Relaxed point defects in BaSrCs2Si2Te6 (C2)

Each is one defect in a periodic cell, named by the atoms that it adds and removes. Nearby atoms may have rearranged, and its site needn't be the most stable one. Unless it was free, the lattice is the bulk crystal's, which may come from another functional.

Sr in place of one Te atom (Ba4Cs8Si8Sr5Te23, charge +3, atomic moments summing to 0.4 μB), relaxed in r2SCAN:
48
Lattice="-6.9254 -6.8869 9.5959 -6.9254 6.8869 9.5959 -9.2292 -6.8869 -9.5943" pbc="T T T"
Si -9.129 -6.868 -8.265
Cs -10.91 -4.132 -4.878
Te -9.671 -6.845 -2.197
Te -13.367 -8.894 -2.069
Te -13.386 -4.803 -2.012
Te -9.198 -2.114 -2.033
Si -12.114 -6.853 -1.307
Sr -8.054 -4.6 -0.159
Ba -3.986 -2.293 -0.053
Sr -16.095 -4.63 0.034
Ba -12.025 -2.36 0.006
Ba -16.184 -9.159 0.082
Si -11.981 -6.886 1.059
Si -7.905 -0.045 1.152
Te -10.887 -9.013 1.877
Te -14.375 -6.79 1.858
Te -10.658 -4.937 1.938
Te -6.92 -2.218 1.904
Te -2.312 0.107 2.019
Te -14.666 -11.819 2.274
Te -14.849 -2.014 2.301
Cs -13.498 -9.047 4.723
Cs -13.527 -4.635 4.746
Cs -17.838 -2.665 4.712
Cs -5.422 -4.498 4.751
Cs -9.252 2.683 4.781
Cs -9.232 -2.677 4.859
Sr -14.082 -0.008 5.164
Te -12.172 -2.007 7.253
Te -12.285 2.006 7.261
Te -8.537 0.09 7.51
Te -12.584 -6.812 7.573
Te -16.338 -4.93 7.613
Te -20.539 -6.794 7.703
Te -8.057 -4.917 7.699
Te -7.877 4.775 7.775
Si -10.951 0.033 8.206
Si -14.986 -6.911 8.399
Sr -19.102 -4.386 9.438
Sr -10.915 -4.668 9.462
Ba -14.92 -2.374 9.539
Si -11.054 0.014 10.575
Te -10.004 -2.139 11.337
Te -13.409 0.15 11.43
Te -9.673 1.929 11.442
Te -13.569 -4.93 11.571
Cs -12.399 -2.26 14.348
Si -13.679 -0.002 18.151

Sr in place of one Te atom (Ba4Cs8Si8Sr5Te23, charge -1, atomic moments summing to 0.3 μB), loosely relaxed in r2SCAN:
48
Lattice="-6.9254 -6.8869 9.5959 -6.9254 6.8869 9.5959 -9.2292 -6.8869 -9.5943" pbc="T T T"
Si -9.164 -6.886 -8.444
Cs -10.6 -4.316 -4.807
Te -13.675 -4.86 -2.297
Te -9.02 -2.098 -2.079
Te -13.36 -8.806 -2.034
Te -9.795 -6.698 -1.961
Si -12.23 -6.663 -1.134
Ba -12.067 -2.399 -0.493
Sr -16.148 -4.586 0.027
Sr -8.089 -4.549 0
Ba -4.135 -2.267 0.044
Ba -16.089 -9.131 0.164
Si -11.959 -6.814 1.229
Si -8.422 -0.006 1.431
Te -10.866 -4.5 1.945
Te -14.788 -2.045 1.923
Te -14.716 -11.806 1.964
Te -14.48 -6.677 1.974
Te -6.993 -2.134 1.976
Te -2.304 0.087 2.003
Sr -11.947 0.183 2.627
Cs -13.216 -9.045 4.734
Cs -5.494 -4.23 4.724
Cs -13.55 -4.411 4.833
Cs -17.507 -2.37 4.847
Cs -9.383 -2.64 4.92
Cs -8.869 2.284 5.064
Te -20.804 -6.823 7.35
Te -16.281 -4.876 7.539
Te -12.225 2.004 7.529
Te -12.638 -6.703 7.744
Te -8.219 -4.828 7.714
Te -12.244 -2.101 7.685
Te -8.128 4.799 7.687
Te -8.608 -0.053 7.752
Si -11.043 -0.022 8.443
Si -15.044 -6.856 8.628
Sr -19.163 -4.575 9.107
Sr -11.012 -4.545 9.655
Ba -15.373 -2.356 9.876
Si -11.016 0.033 10.799
Te -13.646 -4.955 11.565
Te -9.853 -2.069 11.607
Te -13.417 0.131 11.593
Te -9.686 2.033 11.613
Te -17.849 -3.72 11.854
Cs -12.518 -2.402 14.244
Si -13.865 0.008 17.986

Si in place of one Cs atom (Ba4Cs7Si9Sr4Te24, charge +1), relaxed in r2SCAN:
48
Lattice="-6.9254 -6.8869 9.5959 -6.9254 6.8869 9.5959 -9.2292 -6.8869 -9.5943" pbc="T T T"
Si -9.261 -6.896 -8.531
Si -10.603 -4.351 -3.064
Te -13.222 -8.954 -2.026
Te -9.675 -6.67 -2.01
Te -13.058 -4.803 -2.022
Te -9.347 -2.215 -1.878
Si -12.059 -6.968 -1.103
Ba -3.977 -2.291 -0.075
Sr -7.976 -4.589 0.134
Ba -12.171 -2.184 0.248
Si -12.079 -6.884 1.238
Si -8.025 0.013 1.224
Te -14.769 -11.884 1.88
Te -14.507 -6.753 1.867
Te -15.174 -2.185 1.903
Te -2.402 0.235 1.853
Te -11.031 -9.04 1.958
Te -10.764 -4.908 2.036
Te -6.884 -2.091 1.992
Te -10.402 0.201 2.027
Cs -17.72 -2.159 4.645
Cs -14.042 -9.499 4.662
Cs -5.427 -4.455 4.744
Cs -13.638 -4.383 4.734
Cs -9.502 -2.417 4.792
Cs -9.569 2.632 4.81
Te -8.189 -4.933 7.446
Te -20.624 -6.86 7.549
Te -12.705 -6.907 7.469
Te -16.345 -4.932 7.536
Te -12.18 -2.089 7.519
Te -8.62 0.083 7.541
Te -12.351 2.022 7.538
Te -7.977 4.725 7.499
Si -11.033 0.019 8.341
Si -14.993 -6.824 8.461
Sr -10.949 -4.603 9.4
Sr -19.053 -4.613 9.528
Sr -7.03 2.272 9.539
Ba -14.956 -2.394 9.647
Ba -6.954 -2.387 9.558
Si -10.969 -0.044 10.693
Te -9.847 -2.166 11.427
Te -9.672 1.962 11.54
Te -13.574 -4.91 11.571
Te -13.346 0.015 11.582
Cs -12.144 -2.542 14.321
Si -13.81 -0.036 17.905

Si in place of one Cs atom (Ba4Cs7Si9Sr4Te24, charge -1), loosely relaxed in r2SCAN:
48
Lattice="-6.9254 -6.8869 9.5959 -6.9254 6.8869 9.5959 -9.2292 -6.8869 -9.5943" pbc="T T T"
Te -13.18 -8.99 -1.983
Te -9.738 -6.644 -1.894
Te -13.495 -4.904 -1.848
Te -9.285 -2.046 -1.823
Si -12.122 -6.852 -1.102
Ba -15.986 -9.421 0.029
Ba -3.971 -2.219 0.018
Sr -8.092 -4.524 0.084
Ba -12.199 -2.299 0.087
Si -16.009 -0.05 1.08
Si -8.042 0.079 1.224
Si -12.17 -6.923 1.251
Te -14.496 -12.036 1.884
Te -11.149 -9.088 2.049
Te -14.574 -6.856 2.034
Te -15.176 -2.266 1.959
Te -6.902 -2.04 2.026
Te -10.445 0.155 2.013
Te -2.283 0.43 1.964
Te -10.837 -4.929 2.084
Si -18.371 -11.058 3.29
Cs -14.239 -9.659 4.75
Cs -13.566 -4.452 4.806
Cs -5.491 -4.336 4.804
Cs -9.576 -2.41 4.811
Cs -9.544 2.614 4.842
Cs -17.572 -2.032 4.852
Te -20.621 -6.825 7.464
Te -12.595 -6.792 7.636
Te -8.241 -4.972 7.552
Te -16.223 -4.834 7.558
Te -8.66 0.013 7.632
Te -12.295 2.11 7.622
Te -7.965 4.685 7.605
Te -12.226 -2.041 7.651
Si -14.987 -6.852 8.468
Si -11.056 0.061 8.454
Sr -18.928 -4.644 9.449
Sr -10.991 -4.463 9.573
Sr -7.013 2.137 9.625
Ba -15.125 -2.249 9.688
Si -11.087 0.041 10.814
Te -9.437 -1.958 11.523
Te -13.667 -4.816 11.645
Te -9.742 2.033 11.642
Te -13.453 0.084 11.689
Cs -12.06 -2.638 14.425
Si -13.771 -0.061 17.92

Si in place of one Cs atom (Ba4Cs7Si9Sr4Te24, charge -3), relaxed in r2SCAN:
48
Lattice="-6.9254 -6.8869 9.5959 -6.9254 6.8869 9.5959 -9.2292 -6.8869 -9.5943" pbc="T T T"
Cs -10.782 -4.99 -4.885
Te -13.413 -5.016 -2.001
Te -9.087 -2.318 -2.016
Te -13.208 -9.133 -1.875
Te -9.685 -6.992 -1.866
Si -12.106 -7.017 -1.137
Ba -11.942 -2.387 -0.166
Sr -8.033 -4.814 0.016
Ba -16.159 -9.156 0.069
Sr -16.136 -4.502 0.067
Ba -4.061 -2.505 0.283
Si -15.887 0.091 0.956
Si -12.124 -6.909 1.21
Si -8.068 -0.192 1.26
Te -2.225 0.029 1.587
Te -14.684 -1.95 1.702
Te -14.732 -11.697 2.023
Te -10.995 -9.045 2.027
Te -14.498 -6.7 2.038
Te -10.785 -4.929 1.951
Te -7.133 -2.383 2.04
Te -10.471 0.004 2.048
Si -2.691 -1.603 3.52
Cs -5.169 -4.189 4.689
Cs -13.572 -9.165 4.778
Cs -9.762 -2.645 4.813
Cs -9.504 2.432 4.88
Cs -15.655 -2.808 5.057
Te -20.479 -6.786 7.406
Te -8.069 -4.835 7.47
Te -12.275 -2.248 7.511
Te -12.261 1.89 7.631
Te -7.975 4.813 7.564
Te -12.579 -6.98 7.68
Te -8.647 0.027 7.687
Te -16.328 -5.115 7.823
Si -14.954 -7.09 8.502
Si -11.08 -0.197 8.556
Sr -10.959 -4.695 9.401
Sr -19.016 -4.669 9.663
Ba -14.937 -2.473 9.788
Si -10.822 -0.002 10.916
Te -9.885 -2.43 11.479
Te -13.373 -0.012 11.642
Te -13.569 -5.135 11.65
Te -9.005 2.897 12.154
Cs -12.304 -2.452 14.347
Si -13.652 0.046 17.809

Si in place of one Cs atom (Ba4Cs7Si9Sr4Te24, charge +2, atomic moments summing to 0.5 μB), relaxed in r2SCAN:
48
Lattice="-6.9254 -6.8869 9.5959 -6.9254 6.8869 9.5959 -9.2292 -6.8869 -9.5943" pbc="T T T"
Si -9.259 -6.91 -8.556
Si -10.605 -4.342 -3.032
Te -13.231 -8.95 -2.027
Te -9.676 -6.663 -2.006
Te -13.06 -4.801 -2.023
Te -9.377 -2.205 -1.872
Si -12.065 -6.967 -1.104
Ba -3.969 -2.289 -0.051
Sr -7.994 -4.586 0.144
Ba -12.175 -2.192 0.27
Si -12.088 -6.887 1.238
Si -8.024 0.005 1.217
Te -14.791 -11.91 1.905
Te -14.517 -6.75 1.86
Te -15.215 -2.191 1.903
Te -2.382 0.298 1.86
Te -11.054 -9.05 1.958
Te -10.771 -4.916 2.037
Te -6.881 -2.094 1.989
Te -10.399 0.207 2.019
Cs -14.02 -9.475 4.673
Cs -13.623 -4.397 4.738
Cs -17.714 -2.154 4.676
Cs -5.428 -4.45 4.757
Cs -9.503 -2.416 4.777
Cs -9.549 2.636 4.791
Te -8.193 -4.929 7.444
Te -12.689 -6.94 7.46
Te -16.327 -4.927 7.532
Te -12.195 -2.051 7.519
Te -8.613 0.072 7.532
Te -7.994 4.722 7.503
Te -20.626 -6.861 7.576
Te -12.33 2.029 7.574
Si -11.009 0.019 8.35
Si -14.978 -6.819 8.45
Sr -10.976 -4.609 9.332
Sr -19.037 -4.604 9.509
Ba -6.938 -2.381 9.532
Sr -7.017 2.257 9.506
Ba -14.978 -2.389 9.665
Si -10.98 -0.05 10.704
Te -9.837 -2.174 11.426
Te -13.553 -4.92 11.532
Te -13.345 0.017 11.593
Te -9.643 1.921 11.551
Cs -12.15 -2.537 14.337
Si -13.823 -0.038 17.879

Si in place of one Cs atom (Ba4Cs7Si9Sr4Te24, charge -2, atomic moments summing to 0.3 μB), relaxed in r2SCAN:
48
Lattice="-6.9254 -6.8869 9.5959 -6.9254 6.8869 9.5959 -9.2292 -6.8869 -9.5943" pbc="T T T"
Cs -10.742 -4.814 -4.852
Te -13.426 -5.034 -2.026
Te -9.05 -2.307 -2.004
Te -13.18 -9.153 -1.893
Te -9.69 -6.957 -1.891
Si -12.107 -7.022 -1.152
Ba -11.936 -2.404 -0.185
Ba -16.144 -9.165 0.036
Sr -8.044 -4.798 0.038
Sr -16.123 -4.56 0.04
Ba -4.031 -2.57 0.133
Si -15.9 0.012 0.984
Si -12.128 -6.915 1.196
Si -8.038 -0.182 1.252
Te -2.222 0.063 1.634
Te -14.689 -2.02 1.702
Te -14.787 -11.758 2.014
Te -11.012 -9.053 2.018
Te -14.503 -6.726 2.032
Te -10.804 -4.931 1.953
Te -7.021 -2.338 2.037
Te -10.444 -0.033 2.035
Si -2.639 -1.632 3.614
Cs -5.231 -4.277 4.738
Cs -13.546 -9.148 4.781
Cs -9.729 -2.657 4.804
Cs -9.514 2.406 4.845
Cs -15.513 -2.784 5.117
Te -20.545 -6.813 7.456
Te -8.122 -4.874 7.511
Te -12.274 -2.249 7.498
Te -12.311 1.881 7.577
Te -8.014 4.773 7.587
Te -12.549 -6.942 7.684
Te -8.663 0.034 7.677
Te -16.333 -5.121 7.812
Si -14.928 -7.069 8.498
Si -11.101 -0.182 8.513
Sr -10.978 -4.628 9.441
Sr -19.016 -4.691 9.67
Ba -14.962 -2.457 9.775
Si -10.867 0.075 10.853
Te -9.869 -2.292 11.487
Te -13.379 -0.004 11.646
Te -13.573 -5.111 11.659
Te -9.007 2.947 12.214
Cs -12.336 -2.467 14.346
Si -13.715 0.008 17.84

Si in place of one Ba atom (Ba3Cs8Si9Sr4Te24, charge +2), loosely relaxed in r2SCAN:
48
Lattice="-6.9254 -6.8869 9.5959 -6.9254 6.8869 9.5959 -9.2292 -6.8869 -9.5943" pbc="T T T"
Si -9.275 -6.585 -8.43
Cs -10.634 -4.432 -4.681
Te -13.519 -4.874 -1.983
Te -10.035 -7.089 -1.94
Te -9.092 -2.263 -1.923
Te -13.898 -9.031 -1.727
Si -12.438 -6.981 -1.136
Ba -12.066 -2.252 -0.058
Sr -8.078 -4.836 -0.001
Ba -4.092 -2.253 0.052
Si -12.363 -7.045 1.193
Si -8.08 -0.052 1.177
Te -15.138 -11.149 1.697
Te -14.888 -7.193 1.759
Te -7.064 -2.26 1.92
Te -11.042 -9.046 1.96
Te -11.151 -4.978 1.982
Te -14.9 -1.684 2.028
Te -10.471 0.12 1.99
Te -2.406 0.192 2.015
Cs -5.523 -4.435 4.676
Cs -17.68 -2.458 4.728
Cs -9.615 -2.46 4.726
Cs -13.744 -4.402 4.789
Cs -9.333 2.469 4.814
Cs -13.462 -9.343 4.871
Te -12.612 -6.761 7.603
Te -20.674 -6.696 7.582
Te -16.405 -5.013 7.564
Te -12.041 -2.152 7.634
Te -11.942 1.906 7.607
Te -8.18 5.192 7.571
Te -8.191 -0.292 7.822
Te -7.941 -4.271 7.898
Si -15.003 -6.941 8.416
Si -6.882 -6.592 8.427
Si -10.717 -0.154 8.4
Sr -19.092 -4.572 9.597
Sr -10.916 -4.569 9.595
Ba -15.004 -2.488 9.596
Si -6.934 -2.236 9.596
Sr -6.927 2.492 9.595
Si -10.646 -0.096 10.73
Te -9.192 -2.148 11.334
Te -13.047 -0.196 11.538
Te -13.604 -5.01 11.628
Te -9.567 2.012 11.577
Cs -12.329 -2.456 14.465

Si in place of one Ba atom (Ba3Cs8Si9Sr4Te24, charge +4), loosely relaxed in r2SCAN:
48
Lattice="-6.9254 -6.8869 9.5959 -6.9254 6.8869 9.5959 -9.2292 -6.8869 -9.5943" pbc="T T T"
Si -9.449 -6.691 -8.464
Cs -10.651 -4.421 -4.748
Te -9.707 -6.937 -2.131
Te -13.329 -4.701 -1.979
Te -9.172 -2.248 -2.011
Te -13.697 -8.546 -1.1
Si -11.947 -6.602 -1.12
Sr -8.011 -4.718 -0.072
Ba -12.033 -2.092 -0.06
Sr -16.064 -4.437 -0.006
Ba -4.088 -2.449 0.07
Si -8.144 -0.023 1.146
Si -11.791 -6.746 1.197
Te -14.389 -7.242 1.268
Te -15.46 -11.082 1.427
Te -7.067 -2.193 1.894
Te -10.793 -8.885 1.997
Te -14.896 -1.615 2.036
Te -2.526 0.049 2.05
Te -10.517 0.229 2.015
Te -10.774 -4.698 2.105
Cs -13.518 -9.469 4.735
Cs -5.6 -4.33 4.671
Cs -17.557 -2.54 4.709
Cs -9.543 -2.146 4.75
Cs -9.359 2.667 4.719
Cs -13.568 -4.41 4.82
Te -12.679 -6.967 7.537
Te -16.408 -4.988 7.533
Te -11.761 1.745 7.528
Te -20.795 -6.55 7.607
Te -12.014 -2.337 7.64
Te -8.146 4.932 7.595
Te -8.472 -4.716 7.725
Te -8.174 -0.73 8.178
Si -15.067 -6.971 8.379
Si -6.994 -6.777 8.413
Si -10.778 -0.343 8.46
Ba -14.952 -2.458 9.535
Sr -11.254 -4.897 9.616
Si -8.051 -2.97 9.564
Sr -19.038 -4.474 9.653
Si -10.845 -0.118 10.764
Te -9.746 -2.415 11.4
Te -13.213 -0.061 11.554
Te -9.467 1.786 11.626
Te -13.736 -4.984 11.678
Cs -12.346 -2.38 14.45

Si in place of one Ba atom (Ba3Cs8Si9Sr4Te24, charge -2), loosely relaxed in r2SCAN:
48
Lattice="-6.9254 -6.8869 9.5959 -6.9254 6.8869 9.5959 -9.2292 -6.8869 -9.5943" pbc="T T T"
Si -9.205 -6.842 -7.83
Cs -10.596 -4.479 -5.015
Te -13.401 -4.911 -2.076
Te -9.797 -6.894 -2.043
Te -9.212 -2.157 -2.001
Te -13.429 -9.036 -1.872
Si -12.18 -6.92 -1.172
Si -15.745 -9.352 -0.104
Sr -8.119 -4.666 -0.043
Ba -12.142 -2.352 0.05
Ba -4.066 -2.301 -0.033
Si -12.146 -6.924 1.184
Si -8.099 -0.005 1.176
Te -14.951 -11.125 1.675
Te -14.555 -6.996 1.845
Te -14.967 -2.484 1.871
Te -7.028 -2.173 1.939
Te -2.698 0.079 1.939
Te -10.9 -8.988 1.967
Te -10.794 -4.943 2.013
Te -10.478 0.1 2.04
Cs -17.611 -2.321 4.603
Cs -13.548 -9.289 4.747
Cs -13.66 -4.531 4.687
Cs -5.454 -4.441 4.848
Cs -9.527 -2.507 4.85
Cs -9.459 2.616 4.865
Te -8.635 0.058 7.496
Te -12.354 1.987 7.535
Te -12.656 -6.749 7.593
Te -16.391 -4.922 7.557
Te -12.149 -2.126 7.56
Te -8.031 4.985 7.733
Te -20.679 -6.799 7.815
Te -7.866 -4.559 7.983
Si -10.985 0 8.342
Si -15.05 -6.898 8.401
Ba -14.993 -2.379 9.545
Sr -6.959 2.151 9.509
Sr -10.854 -4.518 9.593
Sr -19.081 -4.561 9.653
Si -10.954 -0.029 10.716
Te -9.734 -2.062 11.502
Te -13.368 0.053 11.547
Te -13.697 -4.903 11.594
Te -9.696 2.002 11.551
Cs -12.295 -2.347 14.437
Si -13.79 0.094 18.501

Si in place of one Ba atom (Ba3Cs8Si9Sr4Te24, charge -4), loosely relaxed in r2SCAN:
48
Lattice="-6.9254 -6.8869 9.5959 -6.9254 6.8869 9.5959 -9.2292 -6.8869 -9.5943" pbc="T T T"
Si -9.201 -6.845 -8.952
Cs -10.735 -4.482 -4.931
Te -13.259 -8.972 -2.089
Te -9.745 -6.765 -2
Te -13.46 -4.895 -2.018
Te -9.143 -2.114 -2.018
Si -12.163 -6.912 -1.202
Ba -3.989 -2.388 -0.054
Ba -12.101 -2.318 -0.071
Sr -8.111 -4.602 0.02
Sr -16.17 -4.763 0.133
Si -12.173 -6.914 1.187
Si -8.047 0.019 1.17
Te -15.072 -11.587 1.59
Te -2.32 0.032 1.723
Te -14.962 -1.962 1.82
Te -11.037 -9.052 1.985
Te -10.903 -4.87 2.005
Te -6.973 -2.113 1.989
Te -10.456 0.135 1.952
Te -14.507 -6.907 2.082
Cs -13.575 -9.509 4.742
Cs -13.615 -4.316 4.74
Cs -17.571 -2.336 4.692
Cs -5.497 -4.596 4.836
Cs -9.564 -2.382 4.899
Cs -9.436 2.208 4.996
Te -20.304 -6.833 7.54
Te -12.589 -6.781 7.552
Te -16.274 -4.859 7.574
Te -12.27 1.875 7.744
Te -8.08 4.342 7.669
Te -8.143 -4.36 7.786
Te -12.182 -2.119 7.8
Te -8.627 -0.18 7.986
Si -14.975 -6.861 8.39
Si -11.014 -0.088 8.919
Sr -19.15 -4.526 9.494
Sr -10.841 -4.546 9.578
Si -7.355 -2.522 9.556
Ba -15.051 -2.28 9.68
Te -9.322 -2.287 11.37
Si -11.044 -0.112 11.403
Te -13.645 -4.892 11.628
Te -13.938 0.163 11.679
Te -9.62 2.156 11.679
Cs -12.484 -2.122 14.337
Si -13.814 -0.024 17.361

Si in place of one Ba atom (Ba3Cs8Si9Sr4Te24, charge +1, atomic moments summing to 0.6 μB), loosely relaxed in r2SCAN:
48
Lattice="-6.9254 -6.8869 9.5959 -6.9254 6.8869 9.5959 -9.2292 -6.8869 -9.5943" pbc="T T T"
Si -9.265 -6.678 -8.43
Cs -10.641 -4.416 -4.725
Te -13.477 -4.87 -1.975
Te -9.922 -6.995 -1.943
Te -9.119 -2.219 -1.92
Te -13.707 -9.008 -1.783
Si -12.329 -6.955 -1.131
Sr -8.077 -4.792 0.001
Ba -12.073 -2.257 -0.012
Ba -4.086 -2.26 0.005
Si -12.272 -6.998 1.204
Si -8.073 -0.021 1.178
Te -15.094 -11.295 1.744
Te -14.751 -7.074 1.841
Te -7.038 -2.215 1.922
Te -10.996 -9.037 1.987
Te -10.994 -4.953 1.979
Te -14.947 -1.808 2.048
Te -2.409 0.146 1.995
Te -10.46 0.159 2.001
Cs -13.79 -4.468 4.71
Cs -5.522 -4.417 4.726
Cs -9.634 -2.455 4.738
Cs -13.449 -9.343 4.862
Cs -17.778 -2.453 4.854
Cs -9.29 2.425 4.886
Te -20.672 -6.745 7.586
Te -12.62 -6.731 7.584
Te -16.392 -4.977 7.566
Te -12.091 -2.144 7.612
Te -12.093 1.933 7.609
Te -8.127 5.074 7.55
Te -8.337 -0.187 7.752
Te -7.988 -4.404 7.853
Si -15.004 -6.913 8.416
Si -6.89 -6.676 8.425
Si -10.813 -0.108 8.393
Sr -19.103 -4.553 9.599
Sr -10.906 -4.551 9.588
Ba -15.006 -2.467 9.593
Si -6.927 -2.33 9.599
Sr -6.926 2.386 9.594
Si -10.757 -0.066 10.729
Te -9.382 -2.12 11.38
Te -13.164 -0.119 11.54
Te -13.609 -4.971 11.624
Te -9.606 2.018 11.569
Cs -12.225 -2.454 14.347

Si in place of one Ba atom (Ba3Cs8Si9Sr4Te24, charge +3, atomic moments summing to 0.5 μB), relaxed in r2SCAN:
48
Lattice="-6.9254 -6.8869 9.5959 -6.9254 6.8869 9.5959 -9.2292 -6.8869 -9.5943" pbc="T T T"
Si -9.38 -6.769 -8.41
Cs -10.685 -4.42 -4.765
Te -9.774 -6.983 -2.127
Te -13.343 -4.734 -1.984
Te -9.16 -2.24 -1.995
Si -12.017 -6.661 -1.111
Te -13.844 -8.581 -1.027
Sr -8.025 -4.74 -0.062
Ba -4.102 -2.379 0.006
Ba -12.042 -2.133 -0.039
Si -11.841 -6.79 1.212
Si -8.123 -0.021 1.163
Te -14.448 -7.243 1.336
Te -15.325 -11.313 1.65
Te -7.048 -2.194 1.899
Te -10.814 -8.91 2.029
Te -14.96 -1.871 1.959
Te -2.502 0.021 2.038
Te -10.496 0.183 2.045
Te -10.809 -4.741 2.11
Cs -5.614 -4.419 4.651
Cs -17.575 -2.582 4.682
Cs -13.497 -9.465 4.787
Cs -13.594 -4.35 4.846
Cs -9.544 -2.284 4.757
Cs -9.34 2.514 4.832
Te -12.022 1.837 7.533
Te -8.144 4.996 7.537
Te -12.687 -6.864 7.568
Te -20.743 -6.564 7.626
Te -16.462 -4.992 7.565
Te -12.035 -2.267 7.623
Te -8.293 -4.632 7.777
Te -8.317 -0.45 7.894
Si -15.077 -6.949 8.397
Si -10.827 -0.209 8.369
Si -6.949 -6.764 8.452
Si -7.706 -2.762 9.549
Ba -14.965 -2.476 9.53
Sr -6.918 2.399 9.481
Sr -11.103 -4.77 9.624
Sr -19.092 -4.501 9.738
Si -10.822 -0.097 10.691
Te -9.576 -2.289 11.361
Te -13.196 -0.121 11.516
Te -9.528 1.874 11.549
Te -13.692 -4.975 11.651
Cs -12.299 -2.377 14.434

Si in place of one Ba atom (Ba3Cs8Si9Sr4Te24, charge -1, atomic moments summing to 0.4 μB), loosely relaxed in r2SCAN:
48
Lattice="-6.9254 -6.8869 9.5959 -6.9254 6.8869 9.5959 -9.2292 -6.8869 -9.5943" pbc="T T T"
Si -9.219 -6.833 -8.191
Cs -10.664 -4.369 -4.88
Te -9.849 -6.906 -2.019
Te -13.446 -4.902 -2.025
Te -9.198 -2.151 -1.969
Te -13.502 -9.039 -1.825
Si -12.228 -6.924 -1.137
Si -15.78 -9.392 -0.044
Sr -8.112 -4.681 -0.033
Ba -12.137 -2.337 0.041
Ba -4.054 -2.286 -0.021
Si -12.174 -6.939 1.213
Si -8.082 -0.006 1.179
Te -14.996 -11.308 1.728
Te -14.592 -7.011 1.887
Te -15.007 -2.266 1.947
Te -7.005 -2.17 1.933
Te -10.924 -9.007 1.972
Te -10.835 -4.941 2.017
Te -10.468 0.104 2.021
Te -2.52 0.098 1.973
Cs -13.661 -4.481 4.707
Cs -17.692 -2.438 4.728
Cs -13.537 -9.314 4.782
Cs -5.48 -4.412 4.792
Cs -9.516 -2.463 4.841
Cs -9.451 2.54 4.858
Te -12.632 -6.746 7.605
Te -16.382 -4.925 7.574
Te -12.127 -2.127 7.588
Te -8.578 0.043 7.561
Te -12.301 1.991 7.574
Te -8.055 4.966 7.637
Te -20.646 -6.795 7.682
Te -7.877 -4.529 7.909
Si -15.027 -6.891 8.411
Si -10.946 -0.011 8.367
Sr -19.08 -4.571 9.64
Sr -10.846 -4.509 9.598
Ba -14.99 -2.374 9.562
Sr -6.96 2.191 9.565
Si -10.927 -0.032 10.732
Te -9.693 -2.069 11.508
Te -13.344 0.047 11.546
Te -13.656 -4.921 11.59
Te -9.69 2.018 11.565
Cs -12.322 -2.389 14.373
Si -13.784 0.102 18.212

Si in place of one Ba atom (Ba3Cs8Si9Sr4Te24, charge -3, atomic moments summing to 0.5 μB), loosely relaxed in r2SCAN:
48
Lattice="-6.9254 -6.8869 9.5959 -6.9254 6.8869 9.5959 -9.2292 -6.8869 -9.5943" pbc="T T T"
Si -9.253 -6.853 -8.941
Cs -10.715 -4.472 -4.91
Te -13.276 -8.963 -2.008
Te -9.723 -6.783 -1.974
Te -13.43 -4.886 -1.993
Te -9.143 -2.14 -1.98
Si -12.141 -6.906 -1.172
Ba -4.01 -2.386 -0.06
Sr -8.076 -4.622 0.028
Ba -12.107 -2.313 -0.028
Sr -16.169 -4.774 0.107
Si -12.131 -6.903 1.21
Si -8.055 0.006 1.184
Te -15.14 -11.559 1.595
Te -15.015 -1.965 1.83
Te -2.36 0.034 1.752
Te -10.98 -9.032 2.009
Te -10.809 -4.886 2.022
Te -6.962 -2.128 1.994
Te -10.46 0.124 1.967
Te -14.474 -6.88 2.075
Cs -13.561 -9.445 4.745
Cs -13.617 -4.313 4.733
Cs -17.619 -2.36 4.722
Cs -9.559 -2.417 4.873
Cs -5.544 -4.492 4.956
Cs -9.424 2.243 4.958
Te -20.34 -6.817 7.6
Te -12.601 -6.782 7.57
Te -16.291 -4.872 7.596
Te -12.297 1.902 7.626
Te -12.195 -2.113 7.704
Te -8.113 4.346 7.693
Te -8.171 -4.347 7.854
Te -8.584 -0.178 7.862
Si -14.987 -6.874 8.407
Si -10.982 -0.061 8.626
Sr -19.15 -4.521 9.546
Sr -10.898 -4.557 9.582
Si -7.373 -2.582 9.669
Ba -15.033 -2.312 9.664
Si -11.012 -0.055 11.031
Te -9.5 -2.22 11.421
Te -13.652 -4.898 11.626
Te -13.599 0.113 11.651
Te -9.692 2.071 11.682
Cs -12.433 -2.22 14.467
Si -13.853 -0.013 17.38

Si in place of one Sr atom (Ba4Cs8Si9Sr3Te24, charge +2), loosely relaxed in r2SCAN:
48
Lattice="-6.9254 -6.8869 9.5959 -6.9254 6.8869 9.5959 -9.2292 -6.8869 -9.5943" pbc="T T T"
Cs -10.601 -4.306 -4.914
Te -13.33 -8.968 -1.983
Te -9.226 -2.032 -1.979
Te -10.019 -6.525 -1.948
Te -13.955 -4.824 -1.767
Si -12.401 -6.787 -1.135
Sr -8.075 -4.483 0
Ba -12.107 -2.338 0.004
Ba -4.04 -2.338 -0.006
Si -12.325 -6.78 1.198
Si -16.175 -0.282 1.166
Si -8.086 0.07 1.174
Te -15.214 -2.643 1.717
Te -14.831 -6.545 1.796
Te -11.262 -8.963 1.905
Te -14.704 -12.203 2.04
Te -10.866 -4.907 2.048
Te -6.917 -2.031 1.969
Te -2.367 -0.014 2.036
Te -10.488 0.121 1.965
Cs -9.474 -2.394 4.747
Cs -9.562 2.535 4.722
Cs -13.599 -9.281 4.849
Cs -13.512 -4.351 4.867
Cs -5.548 -4.308 4.908
Cs -17.548 -2.358 4.908
Te -12.211 1.979 7.545
Te -20.701 -6.908 7.558
Te -12.586 -6.767 7.627
Te -8.365 -5.314 7.552
Te -16.239 -4.762 7.63
Te -11.809 -2.068 7.69
Te -8.232 0.336 7.802
Te -7.856 4.243 7.876
Si -14.988 -6.818 8.418
Si -10.743 0.113 8.394
Sr -19.027 -4.646 9.508
Ba -6.924 -2.584 9.591
Ba -15 -2.067 9.595
Si -6.926 2.219 9.595
Sr -10.972 -4.644 9.679
Si -10.677 0.097 10.727
Te -9.124 2.061 11.356
Te -13.761 -4.761 11.558
Te -9.743 -2.08 11.576
Te -13.055 0.37 11.55
Cs -12.453 -2.359 14.28
Si -13.821 -0.282 18.019
